Relaxed point defects in IrAl2O6 (P321)

Each is one defect in a periodic cell, named by the atoms that it adds and removes. Nearby atoms may have rearranged, and its site needn't be the most stable one. Unless it was free, the lattice is the bulk crystal's, which may come from another functional.

One O vacancy (Al36Ir18O107, net moment 1.1 μB), relaxed in r2SCAN:
161
Lattice="0 0 -8.5869 0 14.3371 0 12.4163 -7.1686 0" pbc="T T T"
Al 2.944 0.038 -8.569
Al 2.664 4.609 -8.569
Al 10.903 4.586 -8.559
Ir 4.134 7.165 -8.584
Al 2.659 9.712 -8.582
O 6.915 -0.893 -7.576
O 1.431 -0.745 -7.584
O 9.729 -0.747 -7.58
O 8.191 1.619 -7.571
O 11.038 6.22 -7.602
O 2.773 6.266 -7.566
O 5.592 6.44 -7.573
O 4.048 8.794 -7.572
O 9.768 -5.55 -7.479
O 8.255 -3.163 -7.471
O 10.946 -3.129 -7.508
O 4.263 -0.756 -7.474
O 11.027 1.545 -7.452
O 5.573 1.597 -7.456
O 1.338 3.767 -7.47
O 9.603 3.828 -7.475
O 6.812 4.086 -7.481
O 0.134 6.388 -7.49
O 8.412 6.404 -7.488
O 6.9 8.725 -7.471
O 5.476 11.026 -7.489
O 2.657 11.251 -7.481
O 2.757 1.573 -7.379
O 4.126 4.008 -7.436
O 12.387 3.991 -7.443
O 1.415 8.761 -7.449
Al 9.56 -2.224 -6.453
Ir 0.001 4.762 -6.478
Ir 8.281 4.78 -6.454
Al 9.885 7.155 -6.481
Al 5.425 9.387 -6.456
Ir 4.132 11.947 -6.46
Ir 8.291 -4.783 -6.436
Al 5.722 -0.013 -6.439
Al 9.557 2.211 -6.435
Ir 4.204 2.394 -6.402
Ir 12.415 2.376 -6.419
Al 5.43 4.968 -6.437
Al 1.574 7.154 -6.436
Al 1.276 12.102 -6.426
Al 1.477 2.33 -6.212
O 12.389 -4.096 -5.488
O 11.085 -6.295 -5.356
O 9.627 -3.856 -5.412
O 2.745 -1.553 -5.425
O 5.553 -1.606 -5.429
O 11.032 -1.577 -5.438
O 4.296 0.77 -5.377
O 10.946 3.078 -5.391
O 8.256 3.163 -5.42
O 5.529 3.33 -5.394
O 1.417 5.537 -5.434
O 6.894 5.622 -5.427
O 9.703 5.563 -5.432
O 0.131 7.914 -5.398
O 8.429 7.934 -5.42
O 6.812 10.249 -5.418
O 4.113 10.327 -5.433
O 1.339 10.474 -5.392
O 8.187 -1.623 -5.325
O 1.469 0.746 -5.295
O 9.73 0.726 -5.316
O 6.916 0.892 -5.314
O 2.774 3.132 -5.295
O 12.335 5.54 -5.295
O 4.061 5.556 -5.303
O 5.591 7.907 -5.319
O 2.773 8.052 -5.308
Al 10.96 -4.635 -4.323
Al 6.79 -2.543 -4.311
Al 2.946 -0.001 -4.278
Ir 8.273 -0.002 -4.306
Al 11.218 -0.012 -4.299
Al 6.824 2.549 -4.28
Al 10.944 4.617 -4.291
Ir 4.145 7.178 -4.296
Al 7.083 7.158 -4.313
Al 2.665 9.714 -4.293
Ir 0.001 14.333 -4.283
Al 2.688 4.652 -4.248
O 12.331 -5.544 -3.275
O 6.908 -0.883 -3.287
O 1.446 -0.729 -3.25
O 9.731 -0.738 -3.296
O 8.192 1.62 -3.281
O 2.778 6.29 -3.268
O 11.044 6.297 -3.273
O 5.592 6.438 -3.279
O 4.041 8.801 -3.28
O 9.693 -5.558 -3.176
O 8.227 -3.154 -3.207
O 10.95 -3.095 -3.207
O 4.269 -0.759 -3.181
O 11.025 1.549 -3.163
O 5.555 1.612 -3.154
O 1.336 3.851 -3.171
O 9.619 3.855 -3.188
O 6.807 4.084 -3.184
O 0.133 6.392 -3.187
O 8.407 6.409 -3.197
O 6.861 8.716 -3.19
O 1.411 8.77 -3.156
O 5.464 11.028 -3.191
O 2.665 11.251 -3.191
O 2.746 1.555 -3.132
O 4.126 4.026 -3.139
O 12.379 4.017 -3.145
Ir 4.131 -2.38 -2.155
Ir 12.401 -2.391 -2.157
Al 9.534 -2.201 -2.187
Al 9.555 2.217 -2.152
Ir 8.277 4.785 -2.167
Ir 8.235 9.56 -2.188
Al 1.295 12.098 -2.161
Al 5.713 0.007 -2.144
Al 1.275 2.238 -2.117
Ir 4.142 2.399 -2.119
Ir 12.409 2.38 -2.127
Al 5.425 4.958 -2.137
Al 1.574 7.162 -2.139
Al 9.837 7.184 -2.144
Al 5.392 9.391 -2.147
O 9.545 -3.798 -1.172
O 12.345 -4.023 -1.094
O 5.549 -1.597 -1.13
O 11.005 -1.558 -1.143
O 2.731 -1.533 -1.131
O 4.275 0.777 -1.087
O 2.676 3.107 -1.098
O 10.936 3.074 -1.101
O 8.254 3.163 -1.136
O 5.487 3.321 -1.094
O 1.403 5.554 -1.119
O 6.89 5.622 -1.134
O 9.68 5.576 -1.136
O 0.127 7.926 -1.104
O 8.403 7.952 -1.125
O 4.097 10.335 -1.128
O 6.789 10.262 -1.135
O 1.332 10.484 -1.1
O 11.085 -6.245 -0.981
O 8.173 -1.613 -1.036
O 9.725 0.734 -1.019
O 6.917 0.894 -1.017
O 4.049 5.542 -1.004
O 12.257 5.473 -1.016
O 5.58 7.909 -1.02
O 2.768 8.053 -1.01
O 1.459 0.859 -0.903
Al 10.775 -4.532 -0.136
Ir 0.013 14.248 -0.065
Al 6.806 -2.545 -0.01
Ir 8.275 -0.001 -0.006
Al 11.211 -0.007 -0.003
Al 6.823 2.555 -0.006
Al 7.08 7.176 -0.009
